Relaxed structures: Al0.5625Ga0.4375As/In0.6875Ga0.3125As0.3125P0.6875 on GaAs(001)

Each layer is strained to the substrate's lattice, and an alloy is one quasirandom cell.

A superlattice of the two layers (Al13As30Ga20In15P18), relaxed in r2SCAN:
96
Lattice="7.9917 0 0 0 7.9917 0 0 0 34.9035" pbc="T T T"
Al 0.002 3.947 0.639
Al 0.011 0.035 0.683
Al 3.98 0.03 0.667
Ga 3.991 3.948 0.675
As 2 0.03 2.107
As 5.987 0.026 2.082
As 1.985 3.96 2.088
As 6.003 3.962 2.08
Al 1.998 2.002 3.547
Ga 5.991 1.997 3.538
Ga 1.996 5.985 3.491
Ga 5.992 5.988 3.483
As 3.997 5.995 4.923
As 7.988 5.996 4.925
As 3.996 1.995 4.961
As 7.989 1.994 4.96
Ga 3.998 4.004 6.361
Ga 7.988 4.004 6.363
Al 3.998 7.983 6.372
Al 7.989 7.984 6.373
As 5.993 -0.001 7.798
As 2 3.998 7.793
As 5.992 3.996 7.794
As 1.998 7.99 7.796
Al 1.999 2.001 9.223
Al 5.994 2.001 9.227
Al 1.998 5.992 9.217
Ga 5.993 5.989 9.22
As 0.002 5.985 10.643
As 3.995 6.002 10.645
As 0 2.011 10.654
As 3.998 1.994 10.657
Al 0.001 4.008 12.093
Ga 3.999 4.008 12.073
Al 4.005 7.985 12.091
Al 7.988 7.986 12.054
As 2.013 4.011 13.511
As 5.982 4.012 13.517
As 1.98 7.981 13.48
As 6.017 7.979 13.505
Al 2.001 1.984 14.892
Ga 5.998 1.996 14.917
Ga 1.999 6.012 14.953
Ga 5.998 6 14.975
As 3.987 1.894 16.296
As 0.018 2.069 16.308
As 0.014 5.92 16.402
As 3.99 6.112 16.391
In 3.957 3.963 17.837
In 0.007 0.044 17.931
Ga 3.994 0.061 17.907
Ga 0.051 3.946 17.859
P 5.881 0.112 19.341
P 1.913 3.893 19.318
As 6.086 3.904 19.308
P 2.115 0.104 19.359
Ga 2.014 2.017 20.774
Ga 5.977 1.978 20.799
In 2.025 5.975 20.766
In 5.967 6.03 20.785
P 0.001 1.971 22.095
P 3.998 2.089 22.173
P 0.003 6.022 22.246
P 3.996 5.901 22.341
In 0.006 0.033 23.737
In 3.993 0.035 23.724
Ga 4.039 3.961 23.67
In 7.952 3.967 23.687
As 2.113 4.001 25.166
P 5.877 3.999 25.159
P 1.996 7.987 25.264
P 5.998 7.988 25.265
In 5.967 2.026 26.739
In 2.02 1.98 26.777
In 2.055 6.018 26.837
In 5.931 5.971 26.799
As 4.004 1.891 28.41
As 7.983 2.099 28.361
As 7.984 5.879 28.422
P 4.002 6.117 28.465
Ga 4.001 0 29.935
In 7.977 0.026 29.91
Ga 0.046 3.95 29.918
In 3.957 4.015 29.87
P 2.085 0.082 31.345
P 5.897 0.082 31.367
P 1.915 3.904 31.362
As 6.077 3.906 31.364
Ga 2.003 1.988 32.771
Ga 5.981 1.952 32.821
In 1.991 5.993 32.799
In 5.991 6.028 32.846
P 0.008 1.963 34.154
P 3.981 1.997 34.167
P 0.009 6.007 34.361
P 3.979 5.981 34.355
